Relaxed structures from a DFT study of interstitial H near the interface of Al2O3 on Si(001)

They can include metastable forms and reference structures, such as a clean host or a free molecule. Learned potentials proposed many of the starting structures, and made any amorphous part.

A periodic cell (Al54H5O93Si104, charge +1), relaxed in r2SCAN:
256
Lattice="10.8885 0 0 0 10.8885 0 0.0498 0.3116 31.9149" pbc="T T T"
O 1.444 4.26 0.054
O 4.021 7.119 0.131
Si 4.811 5.754 0.431
Si 8.36 2.601 0.528
Si 0.22 5.307 0.517
Si 6.002 10.449 0.476
Si 7.786 8.84 0.645
Si 10.699 0.477 0.664
Si 2.527 3.175 0.69
Si 3.005 8.288 0.735
H 6.265 6.266 1.023
Si 6.867 1.356 1.827
Si 1.355 6.979 1.809
Si 9.562 4.176 1.872
Si 9.526 9.752 1.908
Si 1.419 1.556 1.972
Si 4.31 9.701 1.991
Si 4.033 4.3 2.056
Si 7.026 7.171 2.086
Si 2.847 0.176 3.242
Si 5.538 2.847 3.166
Si 0.042 8.342 3.193
Si 10.887 2.871 3.331
Si 8.283 5.578 3.255
Si 2.671 5.694 3.336
Si 8.201 0.17 3.355
Si 5.494 8.322 3.432
Si 4.157 1.559 4.612
Si 6.854 4.232 4.577
Si 9.6 6.994 4.622
Si 1.428 9.696 4.568
Si 9.562 1.522 4.699
Si 1.369 4.258 4.663
Si 4.091 6.961 4.707
Si 6.89 9.68 4.734
Si 0.071 0.144 5.976
Si 5.489 0.187 6.013
Si 2.77 2.893 5.98
Si 8.195 2.905 6.005
Si 0.04 5.628 6.018
Si 5.49 5.576 5.976
Si 8.246 8.306 6.04
Si 2.746 8.357 6.006
Si 1.413 1.515 7.344
Si 4.13 4.239 7.344
Si 6.852 1.538 7.378
Si 9.559 4.262 7.364
Si 6.847 6.94 7.356
Si 1.41 6.984 7.375
Si 4.115 9.703 7.361
Si 9.612 9.689 7.36
Si 2.753 0.156 8.723
Si 8.238 0.161 8.708
Si 0.035 2.874 8.701
Si 5.477 2.898 8.717
Si 2.784 5.605 8.705
Si 8.206 5.604 8.732
Si 0.055 8.341 8.731
Si 5.484 8.322 8.702
Si 1.403 4.242 10.045
Si 4.12 1.522 10.05
Si 9.574 1.518 10.102
Si 6.848 4.24 10.084
Si 4.14 6.953 10.085
Si 9.566 6.995 10.066
Si 1.397 9.689 10.108
Si 6.869 9.679 10.052
Si 5.521 0.186 11.375
Si 2.742 2.857 11.398
Si 0.042 5.623 11.381
Si 2.76 8.302 11.433
Si 0.029 0.148 11.488
Si 8.176 2.865 11.452
Si 5.537 5.621 11.456
Si 8.209 8.33 11.451
Si 4.16 4.183 12.701
Si 9.538 4.299 12.718
Si 4.182 9.693 12.681
Si 1.403 1.526 12.819
Si 6.83 1.488 12.847
Si 1.378 6.94 12.792
Si 6.903 6.972 12.866
Si 9.52 9.688 12.862
Si 2.818 5.522 14.013
Si 10.84 2.946 14.064
Si 5.524 8.426 14.109
Si 2.85 10.994 14.067
Si 5.445 2.865 14.172
Si 8.269 5.575 14.238
Si 10.872 8.278 14.176
Si 8.147 0.149 14.285
Si 4.142 6.977 15.262
Si 1.44 4.194 15.369
Si 1.429 9.678 15.374
Si 9.494 1.662 15.524
Si 6.82 4.197 15.541
Si 4.096 1.473 15.561
Si 9.592 6.943 15.694
Si 6.762 9.681 15.723
Si 0.453 0.608 16.419
Si 2.156 2.284 16.571
Si 5.674 5.903 16.647
Si 2.664 8.14 16.62
Si 0.513 5.804 16.762
Si 7.948 2.728 17.043
Si 7.964 8.094 17.032
Si 5.587 0.428 17.092
O 1.567 7.017 17.167
O 6.842 6.898 17.293
O 6.96 1.382 17.504
H 0.136 0.32 17.846
H 4.872 5.362 17.76
O 3.599 8.724 17.787
O 2.2 2.35 18.232
O 0.424 5.029 18.202
O 8.512 8.75 18.396
O 8.285 3.347 18.471
O 5.191 0.366 18.728
Al 1.073 3.621 19.241
Al 1.613 0.844 19.276
O 1.505 10.02 19.259
Al 7.023 0.883 19.402
Al 3.741 8.264 19.444
O 8.784 0.61 19.589
O 2.518 4.67 19.562
O 5.444 7.62 19.576
O 0.347 2.048 19.676
Al 1.175 6.044 19.738
O 5.444 4.69 19.806
O 7.933 5.618 19.842
Al 8.651 9.639 19.927
Al 6.271 6.16 20.003
O 2.26 7.469 19.991
Al 7.622 3.782 20.135
O 10.701 7.201 20.077
O 6.583 2.29 20.307
Al 0.865 8.775 20.336
O 6.91 10.168 20.32
Al 4.438 11.082 20.412
O 2.894 1.036 20.498
Al 3.921 4.421 20.545
Al 9.83 1.603 20.616
O 0.309 4.671 20.576
Al 9.128 6.638 20.684
O 4.29 9.387 20.7
O 10.181 9.626 20.789
Al 6.035 8.702 20.962
O 9.074 3.139 21.15
O 8.086 8.11 21.073
O 4.141 3.031 21.603
O 6.114 6.619 21.76
O 5.225 0.725 21.919
O 10.608 0.928 22.036
Al 2.829 1.895 22.045
Al 5.854 2.494 22.047
O 6.932 4.054 22.038
O 3.415 5.49 21.977
Al 10.431 4.437 22.127
O 1.388 9.203 22.093
O 9.087 5.696 22.216
O 1.538 3.098 22.372
Al 10.656 10.028 22.499
Al 4.659 6.462 22.724
O 6.23 9.127 22.73
O 7.37 1.664 22.897
Al 2.177 4.641 22.945
Al 8.213 8.442 22.874
Al 6.677 10.923 22.893
Al 8.33 3.113 22.957
O 0.722 5.597 23.042
Al 7.228 5.574 23.074
O 3.99 7.956 23.248
O 10.003 8.3 23.161
O 8.361 10.213 23.248
O 2.188 0.877 23.314
O 10.075 3.172 23.432
Al 2.433 8.756 23.391
Al 0.439 1.815 23.481
O 5.287 2.725 23.941
Al 10.907 6.985 23.925
O 7.665 7.142 23.943
O 5.492 5.57 23.964
O 10.779 10.795 24.234
O 7.951 4.344 24.292
Al 4.99 9.165 24.26
O 2.99 4.142 24.413
O 5.739 10.814 24.485
O 1.469 7.827 24.557
Al 4.757 4.202 24.676
O 3.2 9.737 24.722
Al 9.16 10.466 24.825
Al 2.138 0.427 25.062
Al 5.074 1.411 25.054
O 1.036 2.046 25.273
O 10.253 6.161 25.342
Al 8.871 5.063 25.567
Al 7.411 7.674 25.625
O 5.724 8.287 25.636
O 3.448 1.565 25.671
O 8.576 9.031 25.697
Al 2.318 3.14 25.813
O 8.582 0.591 26.181
Al 2.014 8.444 26.169
O 7.728 6.097 26.433
O 1.443 10.219 26.428
O 5.882 1.996 26.53
O 4.496 4.334 26.456
O 1.831 4.88 26.556
O 3.48 7.429 26.725
O 9.869 4.229 26.794
Al 0.271 5.752 26.895
Al 3.381 5.696 26.996
Al 7.362 1.358 27.147
O 0.814 7.521 27.173
Al 5.194 8.107 27.397
Al 8.243 9.748 27.351
Al 4.726 2.834 27.629
O 2.74 2.865 27.695
O 7.258 8.294 27.68
Al 0.412 10.862 27.719
Al 9.677 2.975 27.96
O 9.949 9.722 27.965
O 7.971 2.637 28.146
O 5.673 6.542 28.246
Al 7.623 6.594 28.154
O 7.056 10.886 28.202
O 10.632 1.527 28.311
O 4.682 9.407 28.379
O 9.441 6.888 28.525
Al 10.658 8.128 28.477
O 0.505 5.228 28.668
O 4.432 1.339 28.757
Al 1.901 4.189 28.769
O 3.311 5.271 28.776
Al 2.705 1.536 28.925
O 5.619 3.744 28.9
O 1.792 10.939 28.928
Al 5.459 10.744 29.094
O 7.945 5.231 29.295
Al 4.991 5.353 29.309
Al 7.299 3.623 29.493
Al 9.809 5.407 29.599
O 9.889 3.51 29.66
O 1.655 2.713 29.861
O 0.564 8.569 29.901
Al 10.864 2.088 30.138
Al 1.391 9.946 30.364
O 5.712 10.907 30.824
O 0.389 0.45 31.021
O 5.342 5.442 30.982
O 7.521 3.18 31.14
O 10.273 6.006 31.162
H 8.24 8.608 31.231
H 3.425 2.886 31.542
O 2.601 9.641 31.515
O 9.785 2.017 31.882

A periodic cell (Al54H5O93Si104, charge +1), relaxed in HSE06:
256
Lattice="10.8885 0 0 0 10.8885 0 0.0498 0.3116 31.9149" pbc="T T T"
O 1.403 4.226 0.1
O 3.99 7.129 0.116
O 9.593 1.697 0.186
Si 8.103 2.326 0.45
Si 0.25 5.331 0.535
Si 5.059 5.948 0.521
Si 5.948 10.388 0.502
Si 10.635 0.494 0.702
Si 2.528 3.185 0.733
Si 2.994 8.281 0.732
Si 7.713 8.774 0.671
H 8.603 3.756 1.086
Si 1.36 6.989 1.836
Si 6.707 1.295 1.932
Si 6.758 6.993 1.854
Si 9.475 9.71 1.897
Si 1.396 1.557 1.986
Si 4.068 4.369 1.985
Si 4.265 9.681 2.028
Si 9.694 4.38 2.119
Si 5.443 2.883 3.201
Si 10.888 8.334 3.2
Si 2.807 0.17 3.262
Si 2.677 5.675 3.329
Si 8.14 5.682 3.268
Si 8.179 0.144 3.362
Si 10.886 2.827 3.398
Si 5.507 8.28 3.396
Si 4.106 1.558 4.637
Si 6.819 4.229 4.589
Si 9.535 7.018 4.633
Si 1.388 9.687 4.577
Si 9.509 1.506 4.727
Si 1.359 4.278 4.682
Si 4.071 6.973 4.697
Si 6.846 9.661 4.726
Si 0.041 0.138 5.988
Si 5.459 0.181 6.008
Si 2.735 2.896 6.005
Si 8.159 2.91 6.02
Si 5.455 5.582 5.978
Si 10.879 5.638 6.008
Si 2.719 8.353 6.005
Si 8.21 8.329 6.062
Si 1.379 1.515 7.356
Si 6.818 1.533 7.381
Si 4.106 4.245 7.354
Si 9.534 4.263 7.368
Si 6.818 6.94 7.359
Si 1.376 6.985 7.369
Si 4.088 9.701 7.36
Si 9.584 9.696 7.379
Si 2.732 0.157 8.723
Si 8.213 0.17 8.717
Si 5.452 2.9 8.72
Si 10.897 2.878 8.708
Si 2.755 5.61 8.704
Si 8.184 5.608 8.732
Si 0.035 8.343 8.734
Si 5.459 8.324 8.703
Si 1.385 4.243 10.044
Si 4.099 1.523 10.05
Si 9.553 1.524 10.109
Si 6.829 4.242 10.082
Si 4.118 6.956 10.083
Si 9.548 6.995 10.066
Si 1.379 9.691 10.109
Si 6.849 9.68 10.051
Si 5.506 0.191 11.371
Si 2.727 2.86 11.396
Si 0.029 5.627 11.377
Si 2.746 8.307 11.432
Si 8.195 8.333 11.447
Si 10.904 0.153 11.486
Si 8.159 2.873 11.452
Si 5.52 5.626 11.45
Si 4.149 4.186 12.694
Si 9.528 4.303 12.711
Si 4.173 9.697 12.676
Si 1.393 1.528 12.819
Si 6.817 1.493 12.84
Si 1.369 6.943 12.787
Si 6.892 6.975 12.86
Si 9.511 9.69 12.855
Si 2.812 5.528 14.005
Si 10.831 2.952 14.055
Si 5.518 8.43 14.101
Si 2.849 11 14.063
Si 5.439 2.873 14.164
Si 8.266 5.581 14.229
Si 10.867 8.283 14.168
Si 8.142 0.155 14.27
Si 4.144 6.975 15.255
Si 1.433 4.198 15.354
Si 1.434 9.676 15.363
Si 9.492 1.663 15.51
Si 6.823 4.202 15.529
Si 4.1 1.479 15.553
Si 9.594 6.945 15.684
Si 6.766 9.686 15.706
Si 0.46 0.613 16.394
Si 2.153 2.289 16.549
Si 5.688 5.911 16.636
Si 2.667 8.137 16.611
Si 0.516 5.806 16.756
Si 7.954 2.731 17.027
Si 7.972 8.106 17.018
Si 5.605 0.435 17.076
O 1.564 7.021 17.146
O 6.849 6.915 17.271
O 6.976 1.383 17.488
H 0.151 0.332 17.825
H 4.903 5.367 17.76
O 3.597 8.711 17.785
O 2.181 2.355 18.21
O 0.445 5.035 18.199
O 8.518 8.761 18.381
O 8.29 3.346 18.454
O 5.219 0.366 18.711
Al 1.083 3.619 19.237
Al 1.625 0.846 19.267
O 1.501 10.026 19.267
Al 7.044 0.885 19.387
Al 3.745 8.262 19.441
O 8.801 0.604 19.587
O 2.523 4.664 19.575
O 5.444 7.608 19.596
O 0.368 2.044 19.692
Al 1.181 6.04 19.732
O 5.443 4.692 19.808
O 7.939 5.611 19.838
Al 8.663 9.635 19.92
Al 6.279 6.152 20.017
O 2.263 7.468 19.984
Al 7.642 3.774 20.122
O 10.708 7.196 20.073
O 6.598 2.288 20.296
Al 0.871 8.77 20.334
O 6.926 10.171 20.312
Al 4.468 0.201 20.391
O 2.925 1.045 20.469
Al 9.845 1.594 20.618
Al 3.928 4.418 20.552
O 0.314 4.668 20.569
Al 9.135 6.634 20.675
O 4.305 9.398 20.679
O 10.187 9.618 20.795
Al 6.044 8.713 20.949
O 9.084 3.13 21.137
O 8.095 8.105 21.063
O 4.16 3.026 21.601
O 6.141 6.601 21.768
O 5.242 0.725 21.907
O 10.605 0.917 22.047
Al 2.853 1.886 22.025
Al 5.875 2.489 22.037
O 6.952 4.045 22.035
O 3.434 5.481 21.989
Al 10.443 4.448 22.12
O 1.395 9.177 22.095
O 9.099 5.695 22.206
O 1.571 3.095 22.374
Al 10.673 10.016 22.502
Al 4.684 6.453 22.724
O 6.241 9.124 22.717
O 7.384 1.661 22.89
Al 8.348 3.11 22.94
Al 8.226 8.431 22.864
Al 6.693 10.919 22.882
Al 2.193 4.637 22.952
O 0.739 5.595 23.038
Al 7.248 5.566 23.068
O 4.01 7.945 23.242
O 10.014 8.289 23.165
O 8.373 10.2 23.244
O 2.185 0.864 23.275
O 10.097 3.175 23.407
Al 2.451 8.737 23.385
Al 0.469 1.827 23.453
O 5.298 2.726 23.934
Al 0.041 6.983 23.925
O 7.68 7.135 23.94
O 5.514 5.562 23.963
Al 5.006 9.161 24.25
O 10.807 10.758 24.241
O 7.986 4.345 24.283
O 2.997 4.16 24.438
O 5.754 10.809 24.47
O 1.494 7.814 24.564
Al 4.775 4.2 24.67
O 3.217 9.735 24.687
Al 9.181 10.433 24.814
Al 2.139 0.402 25.019
Al 5.085 1.403 25.033
O 1.055 2.037 25.245
O 10.296 6.153 25.347
O 3.453 1.536 25.613
Al 8.9 5.07 25.558
Al 7.427 7.667 25.623
O 5.743 8.289 25.633
O 8.602 9.007 25.691
Al 2.36 3.095 25.793
O 8.574 0.551 26.164
Al 2.034 8.421 26.179
O 4.553 4.349 26.446
O 7.763 6.097 26.435
O 1.495 10.201 26.432
O 5.884 1.984 26.517
O 1.875 4.855 26.652
O 3.506 7.427 26.731
O 9.896 4.238 26.79
Al 0.29 5.749 26.914
Al 3.461 5.698 27.021
Al 7.364 1.333 27.122
O 0.83 7.514 27.196
Al 8.263 9.746 27.331
Al 5.237 8.113 27.406
O 2.83 2.84 27.643
Al 4.772 2.864 27.628
O 7.281 8.287 27.669
Al 0.448 10.847 27.695
Al 9.685 2.976 27.937
O 9.974 9.727 27.936
O 7.981 2.639 28.08
O 10.684 1.54 28.218
Al 7.648 6.585 28.159
O 7.088 10.882 28.208
O 5.701 6.542 28.259
O 4.72 9.412 28.381
Al 10.661 8.136 28.487
O 9.453 6.89 28.565
Al 1.946 4.213 28.656
O 0.507 5.212 28.685
O 4.496 1.345 28.759
O 3.36 5.278 28.792
Al 2.776 1.538 28.892
O 5.621 3.785 28.908
O 1.788 10.983 28.957
Al 5.496 10.738 29.112
O 7.994 5.185 29.276
Al 7.297 3.6 29.429
Al 5.023 5.4 29.396
Al 9.831 5.382 29.616
O 9.912 3.437 29.666
O 1.733 2.745 29.775
O 0.532 8.634 29.907
Al 0.106 2.072 29.991
Al 1.349 10.002 30.398
O 5.692 10.884 30.848
O 0.324 0.55 31.021
O 7.42 2.966 31.016
O 5.49 5.577 31.033
O 10.241 5.942 31.205
H 8.178 8.706 31.205
H 3.354 2.842 31.563
O 2.523 9.671 31.571

A periodic cell (Al54H5O93Si104, charge +1), relaxed in HSE06:
256
Lattice="10.8885 0 0 0 10.8885 0 0.0498 0.3116 31.9149" pbc="T T T"
O 4.043 7.017 0.047
O 1.398 4.226 0.082
Si 0.198 5.289 0.546
Si 5.993 10.423 0.503
Si 8.333 2.632 0.572
Si 10.633 0.487 0.661
Si 2.509 3.175 0.713
Si 5.072 5.935 0.705
Si 3.04 8.205 0.672
Si 7.72 8.765 0.66
Si 6.846 1.342 1.838
Si 1.37 6.952 1.8
Si 9.544 4.173 1.916
Si 6.81 6.998 1.903
Si 9.479 9.713 1.884
Si 1.38 1.547 1.976
Si 4.05 4.301 2.037
Si 4.286 9.649 1.975
Si 2.813 0.135 3.217
Si 5.505 2.825 3.179
Si 8.188 5.586 3.208
Si 0.029 8.324 3.165
Si 8.194 0.15 3.348
Si 2.675 5.67 3.337
Si 10.874 2.86 3.353
Si 5.51 8.286 3.401
Si 4.127 1.519 4.597
Si 6.834 4.213 4.572
Si 9.554 6.971 4.57
Si 1.402 9.671 4.559
Si 9.545 1.503 4.702
Si 1.361 4.25 4.667
Si 4.086 6.959 4.694
Si 6.869 9.659 4.714
Si 0.059 0.126 5.971
Si 5.472 0.162 5.998
Si 2.758 2.871 5.971
Si 8.177 2.891 6
Si 5.474 5.562 5.967
Si 10.894 5.623 5.989
Si 2.73 8.341 5.995
Si 8.235 8.294 6.016
Si 1.401 1.5 7.338
Si 4.118 4.223 7.334
Si 6.838 6.928 7.339
Si 9.597 9.671 7.349
Si 6.832 1.521 7.366
Si 9.546 4.25 7.351
Si 1.385 6.97 7.355
Si 4.101 9.686 7.352
Si 2.745 0.145 8.715
Si 8.226 0.148 8.695
Si 0.025 2.865 8.69
Si 5.466 2.887 8.708
Si 2.768 5.592 8.687
Si 8.197 5.596 8.72
Si 0.045 8.33 8.721
Si 5.476 8.309 8.69
Si 4.112 1.512 10.044
Si 1.396 4.231 10.034
Si 6.861 9.668 10.041
Si 9.565 1.508 10.089
Si 6.84 4.232 10.072
Si 4.13 6.941 10.068
Si 9.559 6.984 10.057
Si 1.389 9.679 10.099
Si 5.519 0.179 11.365
Si 2.737 2.85 11.39
Si 8.172 2.86 11.439
Si 0.041 5.615 11.37
Si 5.53 5.615 11.444
Si 2.757 8.295 11.421
Si 8.206 8.323 11.441
Si 0.025 0.143 11.477
Si 4.156 4.179 12.692
Si 9.537 4.292 12.706
Si 4.181 9.687 12.671
Si 1.4 1.52 12.814
Si 6.827 1.486 12.835
Si 1.378 6.934 12.782
Si 6.9 6.967 12.855
Si 9.518 9.682 12.851
Si 2.819 5.521 14.006
Si 10.838 2.944 14.056
Si 5.525 8.422 14.101
Si 2.857 10.993 14.059
Si 5.448 2.867 14.162
Si 8.275 5.574 14.224
Si 10.875 8.276 14.165
Si 8.149 0.149 14.27
Si 4.151 6.968 15.26
Si 1.437 4.194 15.359
Si 1.441 9.67 15.361
Si 9.498 1.657 15.515
Si 6.831 4.198 15.528
Si 4.103 1.476 15.552
Si 9.598 6.942 15.685
Si 6.769 9.684 15.708
Si 0.468 0.608 16.396
Si 2.157 2.287 16.555
Si 5.696 5.905 16.643
Si 2.673 8.132 16.614
Si 0.518 5.804 16.762
Si 7.955 2.729 17.033
Si 7.974 8.105 17.023
Si 5.603 0.434 17.081
O 1.568 7.018 17.151
O 6.851 6.915 17.282
O 6.974 1.382 17.497
H 0.162 0.327 17.828
H 4.919 5.354 17.769
O 3.592 8.708 17.795
O 2.179 2.357 18.218
O 0.444 5.04 18.212
O 8.515 8.761 18.39
O 8.279 3.345 18.465
O 5.21 0.377 18.718
Al 1.079 3.623 19.245
Al 1.62 0.853 19.277
O 1.498 10.033 19.288
Al 7.035 0.894 19.394
Al 3.732 8.27 19.454
O 8.792 0.61 19.599
O 2.515 4.668 19.599
O 5.43 7.611 19.623
O 0.36 2.051 19.697
Al 1.171 6.042 19.749
O 5.427 4.697 19.835
O 7.925 5.612 19.857
Al 8.653 9.641 19.926
Al 6.265 6.154 20.043
O 2.252 7.473 20.002
Al 7.631 3.776 20.133
O 10.698 7.198 20.092
O 6.586 2.292 20.313
Al 0.862 8.775 20.347
O 6.916 10.178 20.319
Al 4.459 0.217 20.399
O 2.914 1.058 20.489
Al 9.838 1.603 20.625
Al 3.914 4.424 20.583
O 0.306 4.668 20.586
Al 9.123 6.637 20.689
O 4.294 9.413 20.686
O 10.175 9.621 20.807
Al 6.028 8.73 20.96
O 8.081 8.11 21.076
O 9.07 3.133 21.152
O 4.148 3.033 21.635
O 6.129 6.595 21.797
O 5.228 0.734 21.924
O 3.42 5.484 22.024
O 10.606 0.926 22.051
Al 2.844 1.886 22.053
Al 5.863 2.498 22.057
O 6.939 4.049 22.057
Al 10.435 4.451 22.137
O 1.384 9.189 22.111
O 9.092 5.701 22.223
O 1.565 3.095 22.414
Al 10.664 10.028 22.51
O 6.224 9.135 22.732
Al 4.672 6.459 22.754
O 7.365 1.67 22.916
Al 8.216 8.442 22.873
Al 6.673 10.93 22.904
Al 8.335 3.117 22.956
Al 2.186 4.637 22.994
O 0.727 5.593 23.066
Al 7.234 5.574 23.083
O 10.003 8.304 23.184
O 2.182 0.863 23.311
O 3.998 7.959 23.257
O 8.354 10.211 23.257
O 10.082 3.176 23.423
Al 2.436 8.745 23.401
Al 0.451 1.827 23.476
Al 10.916 6.991 23.939
O 5.286 2.737 23.979
O 5.5 5.574 24
O 7.669 7.147 23.95
O 10.786 10.787 24.248
O 7.974 4.356 24.3
Al 4.99 9.169 24.269
O 2.994 4.17 24.486
O 5.724 10.821 24.491
O 1.485 7.815 24.575
Al 4.772 4.212 24.723
O 3.192 9.72 24.739
Al 9.164 10.451 24.824
Al 2.115 0.414 25.057
Al 5.059 1.413 25.072
O 1.036 2.05 25.28
O 10.277 6.175 25.367
Al 8.884 5.09 25.571
Al 7.408 7.683 25.624
O 3.428 1.543 25.659
O 5.725 8.297 25.652
O 8.578 9.027 25.703
Al 2.343 3.103 25.836
O 8.559 0.574 26.172
Al 2.04 8.447 26.179
O 7.732 6.113 26.444
O 1.454 10.217 26.445
O 4.555 4.363 26.513
O 5.856 1.991 26.563
O 1.866 4.868 26.68
O 9.887 4.247 26.79
O 3.505 7.429 26.77
Al 0.28 5.769 26.929
Al 7.349 1.348 27.135
Al 3.433 5.702 27.06
O 0.843 7.526 27.194
Al 8.247 9.766 27.344
Al 5.219 8.134 27.428
O 2.808 2.862 27.703
Al 4.771 2.867 27.703
O 7.259 8.312 27.684
Al 0.431 10.865 27.736
Al 9.695 2.972 27.922
O 9.954 9.738 27.943
O 7.984 2.644 28.093
Al 7.647 6.625 28.158
O 7.071 10.9 28.218
O 10.634 1.534 28.303
O 5.695 6.58 28.337
O 4.703 9.441 28.389
O 9.465 6.901 28.511
Al 10.664 8.155 28.468
Al 1.92 4.21 28.723
O 0.496 5.219 28.699
O 4.455 1.374 28.822
Al 2.72 1.557 28.95
O 3.374 5.255 28.854
O 1.802 10.965 28.946
O 5.698 3.769 28.988
Al 5.477 10.763 29.128
O 7.962 5.272 29.299
Al 5.054 5.368 29.385
Al 7.444 3.622 29.48
O 9.794 3.497 29.646
Al 9.819 5.434 29.611
O 1.624 2.744 29.814
O 0.529 8.625 29.895
Al 10.849 2.103 30.131
Al 1.388 9.969 30.382
O 5.737 10.919 30.846
O 0.387 0.486 31.03
O 5.589 5.432 31.142
O 7.455 3.408 31.22
O 10.258 5.99 31.184
H 8.182 8.666 31.2
H 6.242 4.701 31.325
H 3.361 2.872 31.532
O 2.624 9.572 31.468
O 9.703 2.011 31.846
